Relaxed surfaces of Ni3SiBi2 (P63/mmc)

Miller indices refer to the conventional cell with roughly a = 3.9 Å, c = 15.6 Å. A slab's termination, or an adsorbate's site, needn't be the most stable one. Unless it was free, the lattice is the bulk crystal's, which may come from another functional.

A (0001) slab (4 Bi, 6 Ni and 2 Si atoms), relaxed in RPBE:
12
Lattice="3.8273 0 0 -1.9137 3.3146 0 0 0 28.7072" pbc="T T F"
Bi 0 2.21 7.034
Ni 0 0 8.623
Si 1.914 1.105 9.835
Ni 0 2.21 9.866
Ni 0 0 11.168
Bi 0 2.21 12.743
Bi 1.914 1.105 15.965
Ni 0 0 17.539
Ni 1.914 1.105 18.842
Si 0 2.21 18.872
Ni 0 0 20.084
Bi 1.914 1.105 21.673

A (0001) slab with H added as an adsorbate (12 Bi, 1 H, 18 Ni and 6 Si atoms), relaxed in RPBE with the first 18 atoms held:
37
Lattice="0 6.6291 0 -5.741 3.3146 0 0 0 28.7072" pbc="T T F"
Bi -3.827 2.21 5.784
Bi 0 2.21 5.784
Bi -1.914 5.524 5.784
Ni 0 0 7.373
Ni -1.914 3.315 7.373
Ni -3.827 6.629 7.373
Si -1.914 1.105 8.585
Ni -3.827 2.21 8.616
Ni 0 2.21 8.616
Si -3.827 4.419 8.585
Si 0 4.419 8.585
Ni -1.914 5.524 8.616
Ni 0 0 9.918
Ni -1.914 3.315 9.918
Ni -3.827 6.629 9.918
Bi -3.827 2.21 11.493
Bi 0 2.21 11.493
Bi -1.914 5.524 11.493
Bi -1.908 1.119 14.671
Bi -3.833 4.433 14.671
Bi 0 4.444 14.673
Ni -1.915 3.331 16.241
Ni -3.826 6.646 16.241
Ni 0 0.019 16.279
Si -3.814 2.22 17.487
Si 0 2.242 17.49
Si -1.927 5.534 17.487
Ni -1.896 1.113 17.57
Ni -3.845 4.427 17.57
Ni 0 4.457 17.567
Ni -1.913 3.333 18.751
Ni -3.828 6.648 18.751
Ni 0 0.014 18.883
H 0 0.03 20.409
Bi -2.066 1.212 20.365
Bi 0 4.267 20.365
Bi -3.675 4.526 20.365
